Relaxed structures from a DFT study of interstitial Zn in ScAl7N8 (Cm)

They can include metastable forms and reference structures, such as a clean host or a free molecule. Learned potentials proposed many of the starting structures, and made any amorphous part.

A periodic cell (Al28N32Sc4Zn, charge +2), relaxed in r2SCAN:
65
Lattice="-5.0116 6.3218 5.4805 5.0116 6.3218 -5.4805 -5.0257 6.3218 -5.484" pbc="T T T"
Al -0.061 11.112 -8.129
N -0.615 9.483 -7.399
Al -2.506 9.482 -7.284
Al -2.45 12.679 -7.282
N -0.538 12.68 -7.275
Al 0.075 6.362 -5.451
N 1.997 6.36 -5.478
N -3.035 9.482 -5.451
N 2.077 9.482 -5.481
Sc -5.011 12.682 -5.468
N -2.93 12.659 -5.472
Sc -5.011 18.926 -5.468
Al -4.984 9.483 -5.446
Sc 0.008 9.481 -5.45
N -2.561 15.803 -5.422
Al -2.465 7.885 -4.558
Al -2.466 11.079 -4.558
N -0.588 7.808 -4.492
Al 2.565 7.934 -4.529
N -5.598 7.973 -4.515
N -5.598 10.992 -4.515
N -0.589 11.156 -4.493
Al -2.252 14.108 -4.54
N -5.67 14.354 -4.45
N -5.671 17.254 -4.451
Zn -4.057 15.8 -4.203
N -3.102 4.694 -2.782
Al -4.992 7.906 -2.763
N -3.104 7.87 -2.764
Al -4.992 11.057 -2.763
N -3.105 11.094 -2.763
N -3.103 14.271 -2.782
Al 0.068 4.766 -2.667
N 1.961 4.767 -2.659
Al 0.02 7.886 -2.734
N 1.936 7.906 -2.71
Al 0.019 11.078 -2.735
Al -5.076 14.174 -2.646
N -5.574 9.482 -1.983
Al -2.584 9.482 -1.995
N -0.631 6.327 -1.915
N -0.647 9.483 -1.903
N -0.632 12.638 -1.915
Al -2.41 3.161 -1.797
N -0.51 3.16 -1.816
Al -2.508 6.316 -1.848
Al -7.47 9.482 -1.846
Al -7.462 12.606 -1.801
N -5.55 12.605 -1.794
Al -2.509 12.648 -1.849
Al -0.954 9.483 -0.101
Al -4.936 6.28 0.03
N -3.015 6.283 0.003
Sc -5.081 9.483 -0.011
N -2.867 9.482 -0.026
N -7.942 12.628 0.009
Al -7.265 11.177 0.941
Al -2.448 4.708 0.951
N -5.415 7.764 1.026
Al -2.597 7.826 1.01
Al -2.598 11.138 1.009
N -5.417 11.201 1.027
N -3.076 4.736 2.771
Al -4.943 7.876 2.813
N -3.05 7.875 2.822

A periodic cell (Al28N32Sc4Zn), relaxed in r2SCAN:
65
Lattice="-5.0116 6.3218 5.4805 5.0116 6.3218 -5.4805 -5.0257 6.3218 -5.484" pbc="T T T"
Al 0.055 11.1 -8.297
N -0.4 9.471 -7.554
Al 2.373 9.483 -7.453
Al -2.231 9.551 -7.494
Al -2.432 12.617 -7.288
N -0.523 12.609 -7.277
Al -2.508 15.782 -7.295
Zn -3.864 8.575 -6.055
N -2.864 6.335 -5.477
N 2.111 9.444 -5.506
N -2.298 9.482 -5.524
Sc -0.086 9.474 -5.509
Sc -5.016 12.518 -5.48
N -2.928 12.574 -5.473
Al -4.992 15.786 -5.461
N -3.039 15.781 -5.451
N -5.597 14.249 -4.558
Al -2.46 14.168 -4.562
Al -2.225 7.805 -4.457
N -5.748 10.909 -4.482
Al -2.321 11.074 -4.527
N -5.61 17.285 -4.544
N -0.353 7.729 -4.446
Al 2.239 7.77 -4.443
N -0.433 11.178 -4.447
N -5.979 7.836 -4.305
Al -0.01 4.738 -2.755
N 1.954 4.741 -2.752
N -3.105 4.791 -2.788
N -3.077 7.898 -2.762
Al -5.004 10.981 -2.78
N -3.087 11.002 -2.783
Al -4.955 14.165 -2.816
N -3.092 14.16 -2.783
Al -5.036 7.891 -2.735
Al 0.038 11.072 -2.671
Al 0.031 7.86 -2.631
N 1.877 7.86 -2.584
N -0.769 3.213 -1.972
N -0.649 6.289 -1.917
N -5.636 9.458 -1.917
N -5.53 12.61 -1.873
Al -2.533 12.596 -1.871
N -0.669 12.615 -1.929
Al -2.522 6.309 -1.839
Al -2.455 9.465 -1.842
N -0.55 9.468 -1.818
Al -7.428 12.626 -1.829
Sc -0.046 0.113 0.018
Al -0.895 3.008 0.023
Al -4.965 6.329 0.034
N -3.047 6.331 0.004
Sc -5.011 9.452 0.014
N -2.944 9.453 -0.018
Al -4.982 12.562 -0.03
N -3.089 12.555 -0.045
Al -2.448 7.898 0.909
Al -2.456 11.031 0.891
Al -7.474 11.062 0.918
Al -2.603 4.769 0.989
N -5.597 7.787 0.997
N -5.601 11.131 0.961
N -3.084 4.743 2.818
Al -5.053 7.893 2.793
N -3.027 7.924 2.76

A periodic cell (Al28N32Sc4Zn, charge -2), relaxed in r2SCAN:
65
Lattice="-5.0116 6.3218 5.4805 5.0116 6.3218 -5.4805 -5.0257 6.3218 -5.484" pbc="T T T"
Al 0.024 11.004 -8.211
N -0.592 9.463 -7.351
N -0.504 12.627 -7.312
Al -2.395 12.66 -7.259
Al -2.486 9.447 -7.238
N 2.175 9.451 -5.54
Al 0.067 12.523 -5.468
N 1.946 6.312 -5.396
Al 0.021 6.36 -5.395
Al -4.957 9.468 -5.441
N -3.024 9.521 -5.41
Sc 0.115 9.491 -5.434
N -2.777 12.551 -5.431
Sc -4.879 12.868 -5.419
Zn -3.356 15.386 -5.4
N -2.837 6.612 -5.298
Al 2.612 7.888 -4.552
N -5.493 11.029 -4.564
N -5.556 7.923 -4.531
Al -2.44 11.025 -4.485
N -0.494 7.877 -4.409
Al -2.38 8.06 -4.422
N -0.581 11.096 -4.446
N -5.757 17.25 -4.408
Al -2.148 13.927 -4.315
N -5.975 14.141 -4.291
N -3.063 4.727 -2.768
Al -4.971 7.893 -2.764
Al -4.975 11.087 -2.76
N -3.09 7.94 -2.68
N 1.995 7.938 -2.703
N -3.096 11.071 -2.692
Al 0.093 11.053 -2.682
Al -5.059 14.18 -2.68
N 1.937 4.749 -2.618
Al 0.052 4.771 -2.641
Al 0.069 7.946 -2.631
N -3.076 14.127 -2.638
Al -7.441 9.682 -2.116
N -5.582 9.491 -2.004
Al -2.419 3.121 -1.892
Al -2.483 6.345 -1.864
N -0.592 6.353 -1.869
N -0.513 3.148 -1.816
Al -2.565 9.499 -1.8
N -0.696 9.502 -1.847
N -0.623 12.594 -1.845
Al -7.49 12.458 -1.661
N -5.549 12.587 -1.738
Al -2.5 12.584 -1.723
N -8.147 10.761 -0.709
N -3.069 6.262 -0.105
Sc -5.228 9.438 0.041
Sc -9.856 12.454 0.041
Al -0.64 9.325 0.107
N -2.979 9.451 0.065
Al -2.336 4.768 0.745
Al -7.374 11.291 0.932
Al -2.586 11.056 1.035
N -5.27 7.651 1.116
Al -2.777 7.766 1.075
N -5.51 11.188 1.064
N -3.043 4.835 2.4
Al -4.91 7.831 2.921
N -3.08 7.83 2.971

A periodic cell (Al28N32Sc4Zn, charge -4), relaxed in r2SCAN:
65
Lattice="-5.0116 6.3218 5.4805 5.0116 6.3218 -5.4805 -5.0257 6.3218 -5.484" pbc="T T T"
Al 0.104 11.081 -8.333
Al -2.243 9.412 -7.715
N -0.382 9.464 -7.649
Al 2.399 9.42 -7.309
Al -2.393 12.578 -7.312
N -0.496 12.601 -7.341
N -4.026 10.692 -5.958
Zn -3.093 9.046 -5.703
Sc -4.824 6.589 -5.493
Sc -0.367 9.396 -5.524
N 1.921 9.445 -5.474
Sc -4.869 12.414 -5.459
Al -0.03 12.638 -5.46
N -2.715 12.776 -5.488
Al -4.949 15.797 -5.473
N -3.001 15.765 -5.43
Al -2.505 11.08 -4.64
N -5.54 14.252 -4.593
N -5.49 17.379 -4.628
Al 2.369 7.878 -4.516
N -0.526 11.164 -4.467
Al -2.364 14.236 -4.515
N -0.425 7.656 -4.393
N -5.835 7.988 -4.387
Al -2.301 7.608 -4.328
N -5.926 10.992 -4.298
N 2.107 4.738 -2.909
N -3.119 11.055 -2.753
Al -4.929 14.152 -2.836
N -3.07 14.153 -2.77
N -3.045 4.706 -2.735
Al -5.01 7.903 -2.728
Al -5.05 11.022 -2.708
Al 0.012 11.066 -2.696
N -3.086 7.782 -2.607
Al 0.069 7.816 -2.639
N 1.935 7.857 -2.646
Al 0.198 4.629 -2.446
N -0.761 3.057 -1.896
N -0.621 6.273 -1.877
Al -2.426 9.449 -1.94
N -5.616 9.452 -1.855
Al -2.481 12.624 -1.863
N -0.603 12.631 -1.9
Al -2.483 6.212 -1.774
N -0.519 9.445 -1.846
Al -7.509 9.46 -1.791
N -5.518 12.639 -1.792
Al -7.426 12.686 -1.782
N -2.822 9.468 -0.085
Al -0.381 3.222 0.049
N -3.111 6.262 -0.019
N -3.048 12.607 -0.049
Sc -4.878 9.453 0.057
N -7.769 12.431 0.074
Al -4.961 12.531 0.068
Al -2.374 7.812 0.772
Al -2.336 11.081 0.802
Al -2.702 4.707 1.008
N -5.509 7.825 1.03
Al -7.35 10.94 1.006
N -5.475 11.048 1.107
N -2.984 7.799 2.515
Al -4.908 7.894 2.818
N -3.135 4.734 2.879

A periodic cell (Al28N32Sc4Zn, charge -3, atomic moments summing to 0.5 μB), relaxed in r2SCAN:
65
Lattice="-5.0116 6.3218 5.4805 5.0116 6.3218 -5.4805 -5.0257 6.3218 -5.484" pbc="T T T"
Al 0.036 11.085 -8.348
N -0.445 9.444 -7.643
Al 2.336 9.444 -7.466
Al -2.332 9.445 -7.437
N -0.496 12.638 -7.377
Al -2.391 12.619 -7.336
Al -2.509 15.766 -7.306
Sc -0.104 9.443 -5.557
Sc -4.894 6.632 -5.464
N -2.089 9.436 -5.549
N 2.027 9.446 -5.534
Sc -4.888 12.255 -5.466
N -2.729 12.635 -5.503
Al -4.97 15.766 -5.472
Zn -3.945 9.445 -5.413
N -3.019 15.765 -5.449
Al -2.32 7.813 -4.554
Al -2.311 11.073 -4.56
N -5.537 14.178 -4.634
Al -2.424 14.188 -4.556
N -5.536 17.355 -4.634
Al 2.088 7.735 -4.462
N -0.32 7.69 -4.431
N -0.337 11.198 -4.434
Al -4.978 7.954 -2.894
Al -4.989 10.941 -2.874
Al -4.977 14.126 -2.868
N 2.015 4.718 -2.786
N -3.112 4.76 -2.798
N -3.114 14.126 -2.798
Al 0.042 4.64 -2.666
N -2.986 7.862 -2.73
N -3.002 11.021 -2.74
Al -0.009 7.802 -2.604
N 1.841 7.849 -2.572
Al -0.007 11.083 -2.61
N -0.836 3.116 -1.963
N -0.631 6.209 -1.874
N -5.62 9.442 -1.947
Al -7.406 12.595 -1.853
N -5.512 12.574 -1.892
N -0.633 12.672 -1.878
Al -2.506 6.269 -1.827
Al -2.423 9.444 -1.843
N -0.544 9.445 -1.817
Al -2.509 12.614 -1.832
N -3.157 6.37 -0.056
N -3.159 12.51 -0.063
Al -5.05 6.373 -0.026
Sc -4.948 9.444 -0.014
N -2.882 9.443 -0.013
Al -5.05 12.513 -0.022
N -7.74 12.573 -0.021
Al -1.063 3.114 0.115
Al -2.393 7.838 0.861
Al -7.434 11.02 0.926
Al -2.393 11.049 0.86
Al -2.899 4.826 1.016
N -5.564 7.831 1.013
N -5.564 11.054 1.017
N -1.109 1.491 1.12
N -1.088 4.741 1.122
N -3.004 7.849 2.696
Al -4.976 7.918 2.805
N -3.168 4.72 2.901

A periodic cell (Al28N32Sc4Zn, charge -1, atomic moments summing to 0.5 μB), relaxed in r2SCAN:
65
Lattice="-5.0116 6.3218 5.4805 5.0116 6.3218 -5.4805 -5.0257 6.3218 -5.484" pbc="T T T"
Al 0.058 11.075 -8.335
N -0.408 9.443 -7.623
Al -2.258 9.445 -7.495
Al 2.39 9.443 -7.464
Al -2.42 12.592 -7.312
N -0.519 12.595 -7.331
Al -2.516 15.764 -7.294
Zn -3.945 9.441 -5.555
N -2.119 9.442 -5.572
Sc -0.064 9.444 -5.551
Sc -4.952 6.54 -5.467
N 2.07 9.443 -5.516
Sc -4.953 12.345 -5.468
N -2.82 12.599 -5.487
Al -4.988 15.764 -5.476
N -3.037 15.766 -5.453
Al -2.256 7.799 -4.554
Al -2.258 11.086 -4.555
N -5.559 14.192 -4.609
Al -2.446 14.177 -4.569
N -5.559 17.336 -4.61
Al 2.185 7.737 -4.453
N -0.341 7.704 -4.439
N -0.343 11.182 -4.439
N -6.026 7.84 -4.338
N -6.022 11.043 -4.338
Al -4.952 14.132 -2.854
N 1.982 4.695 -2.766
N -3.092 4.753 -2.793
Al -5.039 7.891 -2.774
N -3.071 7.88 -2.802
Al -5.037 10.994 -2.774
N -3.07 11.009 -2.801
N -3.091 14.133 -2.794
Al 0.01 4.675 -2.718
Al 0.012 7.819 -2.621
N 1.865 7.838 -2.585
Al 0.013 11.068 -2.622
N -0.757 3.121 -1.95
N -0.643 6.237 -1.895
Al -2.52 6.288 -1.858
N -5.629 9.443 -1.924
Al -2.457 9.444 -1.87
N -5.529 12.612 -1.85
Al -2.518 12.6 -1.855
N -0.641 12.651 -1.895
N -0.565 9.444 -1.83
Al -7.43 12.616 -1.834
N -3.114 6.36 -0.054
N -3.113 12.525 -0.052
Al -5.003 6.351 -0.013
Sc -4.974 9.443 0.004
N -2.906 9.442 -0.033
Al -5.002 12.533 -0.013
N -7.829 12.609 -0.008
Al -1.037 3.12 0.135
Al -2.415 7.857 0.871
Al -7.459 11.032 0.913
Al -2.415 11.027 0.872
Al -2.82 4.827 1.027
N -5.586 7.8 0.986
N -5.587 11.086 0.987
N -3.028 7.871 2.715
Al -4.999 7.89 2.761
N -3.146 4.725 2.893

A periodic cell (Al28N32Sc4Zn, charge +1, atomic moments summing to 0.7 μB), relaxed in r2SCAN:
65
Lattice="-5.0116 6.3218 5.4805 5.0116 6.3218 -5.4805 -5.0257 6.3218 -5.484" pbc="T T T"
Al 0.074 11.085 -8.28
N -0.412 9.47 -7.525
Al -2.238 9.558 -7.482
Al 2.41 9.465 -7.431
Al -2.428 12.616 -7.296
N -0.519 12.612 -7.306
Al -2.511 15.784 -7.303
Zn -3.924 8.527 -6.159
N -2.916 6.349 -5.473
Sc 4.946 6.341 -5.474
N -2.412 9.464 -5.518
Sc -0.092 9.459 -5.497
N 2.116 9.459 -5.492
Sc -5.012 12.551 -5.473
N -2.928 12.582 -5.482
Al -4.995 15.775 -5.462
N -3.044 15.786 -5.459
Al -2.472 14.175 -4.574
Al -2.257 7.812 -4.454
Al 2.319 7.779 -4.461
N -5.759 10.963 -4.461
Al -2.352 11.072 -4.532
N -0.457 11.169 -4.467
N -5.607 14.259 -4.533
N -5.613 17.263 -4.52
N -0.392 7.729 -4.448
N -5.849 7.9 -4.385
N -3.071 4.762 -2.77
N -3.071 7.895 -2.753
Al -5.001 10.997 -2.764
N -3.088 11.004 -2.777
Al -4.952 14.17 -2.797
N -3.077 14.169 -2.776
Al 0.018 4.74 -2.742
N 1.959 4.74 -2.75
Al -5.008 7.899 -2.737
Al 0.03 11.052 -2.687
Al 0.044 7.85 -2.649
N 1.909 7.858 -2.63
N -0.665 3.165 -1.882
N -0.634 6.282 -1.91
N -5.641 9.46 -1.935
Al -2.533 12.592 -1.873
N -0.667 12.6 -1.944
Al -2.51 6.311 -1.836
Al -2.45 9.46 -1.84
N -0.542 9.455 -1.82
Al -7.429 12.622 -1.819
N -5.528 12.615 -1.846
Al -4.98 6.327 0.009
N -3.062 6.344 0.003
Sc -5.018 9.459 -0.006
N -2.95 9.457 -0.017
Al -4.966 12.569 -0.006
N -3.058 12.566 -0.029
Al -0.94 3.108 0.064
Al -2.457 7.906 0.913
Al -2.461 11.018 0.902
Al -7.476 11.063 0.919
Al -2.624 4.809 1.004
N -5.611 7.791 0.968
N -5.601 11.126 0.978
Al -5.065 7.838 2.724
N -3.094 4.749 2.821
N -3.054 7.924 2.781

A periodic cell (Al28N32Sc4Zn), relaxed in r2SCAN:
65
Lattice="-5.0116 6.3218 5.4805 5.0116 6.3218 -5.4805 -5.0257 6.3218 -5.484" pbc="T T T"
Al -0.036 11.099 -8.207
N -0.641 9.534 -7.39
Al -2.523 9.53 -7.289
Al -2.45 12.692 -7.281
N -0.542 12.701 -7.27
Zn -3.836 16.864 -6.09
Al 0.029 6.424 -5.506
N 1.922 6.433 -5.517
Al -5.012 9.528 -5.454
Sc -0.028 9.536 -5.457
N 2.042 9.537 -5.489
N -2.949 12.737 -5.467
N -3.059 9.526 -5.446
Al -2.486 7.919 -4.558
Al 2.535 7.964 -4.576
N -5.619 11.064 -4.551
Al -2.48 11.143 -4.554
N -0.613 7.846 -4.521
N -5.633 8.038 -4.53
N -0.605 11.203 -4.478
Al -2.35 14.246 -4.525
N -5.743 14.413 -4.485
N -5.972 17.464 -4.306
Al -4.975 7.887 -2.807
N -3.125 7.873 -2.783
Al -0.033 7.926 -2.752
Al -4.98 11.141 -2.809
N -3.117 11.151 -2.776
Al -5.016 14.337 -2.775
N -3.105 14.314 -2.775
N -3.09 4.769 -2.747
N 1.93 7.922 -2.744
Al -0.077 11.093 -2.677
Al 0.022 4.809 -2.625
N 1.867 4.806 -2.583
N -5.438 9.513 -2.062
Al -7.268 9.423 -1.993
N -0.799 9.448 -1.986
Al -2.658 9.505 -1.961
N -0.668 6.376 -1.911
N -5.544 12.705 -1.867
Al -2.554 12.718 -1.873
N -0.696 12.706 -1.938
Al -2.471 3.203 -1.83
N -0.565 3.202 -1.813
Al -2.541 6.359 -1.827
Al -7.439 12.692 -1.838
Al -4.983 6.34 0.042
N -3.061 6.342 0.016
Sc -0.009 6.469 0.009
N -7.346 9.526 -0.025
Sc -5.118 9.517 -0.021
N -2.917 9.55 -0.022
Al -0.845 9.668 -0.006
N -7.906 12.634 0.002
Sc -0.101 12.576 0.018
Al -2.47 4.77 0.92
N -5.473 7.814 1.034
Al -2.596 7.915 0.982
Al -2.766 11.205 1.038
N -5.376 11.263 1.042
Al -7.241 11.18 1.052
N -3.043 4.74 2.772
Al -4.99 7.923 2.805
N -3.095 7.929 2.813

A periodic cell (Al28N32Sc4Zn, charge -2), relaxed in r2SCAN:
65
Lattice="-5.0116 6.3218 5.4805 5.0116 6.3218 -5.4805 -5.0257 6.3218 -5.484" pbc="T T T"
Al 0.002 11.066 -8.229
N -0.597 9.504 -7.385
Al -2.506 9.506 -7.279
Al -2.392 12.672 -7.313
N -0.491 12.685 -7.321
Zn -3.978 15.861 -5.639
N -2.762 6.379 -5.492
Al 0.001 6.403 -5.479
N 1.901 6.415 -5.527
Al -4.958 9.506 -5.464
Sc 0.076 9.507 -5.455
N 2.142 9.505 -5.498
N -2.767 12.643 -5.489
Al -0.002 12.606 -5.479
Sc -4.906 12.993 -5.462
Sc -4.902 18.661 -5.465
N -3.006 9.509 -5.436
N -5.517 7.925 -4.61
Al -2.408 7.927 -4.553
Al 2.642 7.904 -4.616
N -5.515 11.089 -4.614
Al -2.32 14.217 -4.597
N -0.536 7.863 -4.482
Al -2.41 11.09 -4.55
N -0.539 11.148 -4.477
N -6.065 14.173 -4.262
N -6.047 17.454 -4.269
Al -4.914 7.877 -2.857
Al -4.913 11.136 -2.859
N -3.052 4.75 -2.786
N -3.051 7.885 -2.775
N 2.027 7.921 -2.781
N -3.052 11.125 -2.773
Al -5.008 14.266 -2.75
N -3.047 14.26 -2.782
Al 0.063 7.942 -2.709
Al 0.065 11.062 -2.698
Al 0.006 4.806 -2.612
N 1.858 4.784 -2.568
N -5.388 9.507 -2.161
Al -7.232 9.505 -2.04
N -0.677 9.498 -1.993
Al -2.44 3.185 -1.859
N -0.622 6.395 -1.881
Al -2.529 9.505 -1.947
N -0.621 12.616 -1.881
N -0.555 3.185 -1.812
Al -2.495 6.342 -1.848
N -5.497 12.647 -1.84
Al -7.4 12.666 -1.834
Al -2.493 12.665 -1.845
N -3.116 6.266 -0.053
N -7.122 9.496 -0.148
Sc -5.086 9.509 -0.08
N -2.913 9.5 -0.013
Al -1.018 9.487 0.325
Al -2.368 4.787 0.863
Al -7.331 11.123 0.878
Al -2.858 7.789 1.047
Al -2.834 11.213 1.043
N -5.353 7.781 1.053
N -5.369 11.232 1.052
N -2.979 4.769 2.697
Al -5.006 7.883 2.872
N -3.156 7.908 2.919

A periodic cell (Al28N32Sc4Zn, charge -2, atomic moments summing to 0.9 μB), relaxed in r2SCAN:
65
Lattice="-5.0116 6.3218 5.4805 5.0116 6.3218 -5.4805 -5.0257 6.3218 -5.484" pbc="T T T"
Al 0.022 11.026 -8.298
N -0.59 9.506 -7.404
Al -2.486 9.505 -7.287
N -0.491 12.649 -7.339
Al -2.387 12.673 -7.311
N -2.764 6.334 -5.475
Al 0.017 6.429 -5.489
N 1.904 6.425 -5.53
Al -4.955 9.505 -5.471
Sc 0.065 9.506 -5.469
N 2.135 9.505 -5.498
Al 0.018 12.582 -5.489
N -2.766 12.676 -5.475
Sc -4.904 12.961 -5.464
Zn -3.91 15.83 -5.513
Sc -4.903 18.691 -5.462
N -3.004 9.506 -5.44
N -5.525 7.924 -4.622
Al 2.631 7.909 -4.613
N -5.525 11.086 -4.622
Al -2.417 7.915 -4.548
N -0.546 7.873 -4.468
Al -2.417 11.096 -4.547
N -0.546 11.138 -4.468
Al -2.237 14.196 -4.517
N -6.035 14.223 -4.352
N -6.039 17.433 -4.351
Al -4.962 7.869 -2.851
Al -4.963 11.142 -2.851
N -3.012 4.758 -2.754
N -3.103 7.863 -2.79
N 2.026 7.91 -2.785
N -3.104 11.146 -2.789
Al -4.99 14.307 -2.817
N -3.013 14.252 -2.754
Al 0.049 7.976 -2.675
Al 0.049 11.033 -2.673
Al 0.034 4.816 -2.605
N 1.885 4.784 -2.569
N -5.444 9.505 -2.14
Al -7.328 9.506 -1.955
Al -2.659 9.505 -1.987
N -0.826 9.504 -1.98
N -0.618 6.4 -1.882
N -0.618 12.61 -1.88
N -5.503 12.684 -1.859
Al -2.42 3.183 -1.846
N -0.532 3.182 -1.82
Al -2.494 6.352 -1.835
Al -7.398 12.659 -1.83
Al -2.494 12.658 -1.835
Sc -5.073 9.505 -0.064
N -3.108 6.265 -0.049
N -7.082 9.504 -0.02
N -2.944 9.505 -0.032
Al -1.027 9.507 0.097
Al -2.381 4.779 0.867
Al -2.832 7.803 1.03
Al -7.247 11.137 0.963
Al -2.836 11.208 1.031
N -5.316 7.752 1.055
N -5.314 11.258 1.055
N -2.986 4.78 2.695
Al -4.977 7.87 2.875
N -3.125 7.904 2.909

A periodic cell (Al56N64Sc8Zn, charge +2), relaxed in r2SCAN:
129
Lattice="-10.0372 -6.3218 -0.0035 10.0372 -6.3218 0.0035 0.0141 -6.3218 10.9645" pbc="T T T"
Al 0.02 -9.483 0.021
N 1.983 -9.483 0.01
Al -4.955 -6.296 0.001
N -3.02 -6.319 0.007
Sc 0.013 -6.304 0.008
Al 5.083 -6.349 0.004
N 7.017 -6.325 0.011
Sc 0.013 -0.018 0.008
N 2.4 -3.161 0.056
Al 2.563 -11.052 0.938
Al -2.483 -11.033 0.94
Al -2.483 -7.932 0.94
Al 2.563 -7.913 0.938
Al -7.306 -7.777 0.923
Al 2.732 -4.867 0.926
N -0.588 -10.986 0.976
N -0.588 -7.979 0.975
N 4.466 -7.837 0.98
Al 7.481 -7.828 1.022
N -5.482 -7.75 1.006
N 4.556 -4.894 1.009
N -5.572 -4.807 0.976
Al -2.557 -4.816 1.019
N -0.63 -4.615 1.035
N -0.631 -1.708 1.034
Zn 0.956 -3.163 1.324
N 1.936 -11.05 2.746
Al 0.026 -11.027 2.738
N -8.147 -7.947 2.697
Al 0.026 -7.939 2.738
N 1.936 -7.916 2.746
N 1.89 -4.698 2.701
Al -4.95 -11.088 2.767
N -3.06 -11.074 2.768
Al 5.012 -11.083 2.768
Al -4.95 -7.878 2.768
N -3.06 -7.891 2.768
Al 5.012 -7.882 2.768
N 6.931 -7.877 2.8
N -3.106 -4.766 2.796
Al -0.063 -14.168 2.852
Al -0.064 -4.798 2.853
N -0.623 -9.483 3.544
N -5.678 -6.334 3.538
N 4.359 -6.309 3.542
Al 2.484 -12.636 3.642
N -5.543 -9.483 3.649
Al -2.5 -9.483 3.648
Al 2.484 -6.33 3.642
N -0.648 -3.161 3.56
Al -2.463 -12.617 3.69
N -0.547 -12.601 3.693
Al -7.439 -9.483 3.68
Al 2.567 -9.483 3.667
N 4.485 -9.482 3.673
Al 7.487 -9.483 3.678
N -0.547 -6.365 3.693
Al -2.463 -6.348 3.69
N -2.977 -12.65 5.486
Al 0.026 -12.632 5.539
N 1.969 -12.644 5.492
Sc 4.987 -12.641 5.483
N -7.994 -9.483 5.468
Al -4.99 -9.483 5.509
N -3.037 -9.483 5.498
Sc -0.017 -9.483 5.482
N 2.052 -9.483 5.484
Al 5.037 -9.483 5.526
N 6.997 -9.483 5.517
Sc 10.013 -9.482 5.52
N -2.977 -6.315 5.487
Al 0.026 -6.334 5.539
N 1.97 -6.322 5.492
Sc 4.986 -6.324 5.483
Al -2.476 -14.207 6.437
Al 2.535 -14.239 6.423
Al -2.48 -11.09 6.406
Al 7.561 -11.08 6.441
Al -7.503 -11.048 6.42
Al 2.544 -11.044 6.432
Al -2.48 -7.875 6.406
Al 2.544 -7.922 6.432
N -0.59 -14.122 6.483
N -0.599 -11.153 6.478
N -5.626 -10.967 6.454
N 4.424 -10.974 6.474
N -5.626 -7.999 6.454
N 4.424 -7.992 6.474
N -0.599 -7.812 6.478
N -0.59 -4.843 6.483
Al -4.971 -14.241 8.221
N -3.07 -14.234 8.241
Al 0.029 -14.206 8.243
N 1.94 -14.208 8.238
Al 5.012 -14.225 8.21
Al -10.008 -11.081 8.24
N -8.097 -11.079 8.234
Al -5.026 -11.064 8.207
N -3.123 -11.084 8.203
Al 0.027 -11.086 8.225
N 6.968 -11.055 8.245
Al 5.066 -11.047 8.224
N -3.123 -7.883 8.203
Al 0.027 -7.88 8.225
N 1.928 -11.064 8.253
N 1.928 -7.902 8.253
Al -2.56 -9.484 8.948
N -5.629 -9.483 9.025
N 4.435 -9.483 9.002
Al -2.447 -15.805 9.143
N -0.524 -15.805 9.148
Al 2.51 -15.805 9.12
Al -7.453 -12.646 9.125
N -5.54 -12.649 9.141
Al -2.501 -12.65 9.113
N -0.618 -12.634 9.052
Al 2.584 -12.642 9.129
N 4.497 -12.639 9.144
Al 7.536 -12.639 9.116
N -0.636 -9.483 9.055
Al 2.559 -9.483 9.116
N -0.618 -6.332 9.052
Sc -4.966 -9.483 10.936
N -2.813 -9.483 10.936
Al -0.908 -9.483 10.857
N -2.971 -15.805 10.962
N 2.102 -12.662 10.962
N -7.935 -12.625 10.959
Sc 4.966 -9.483 10.964
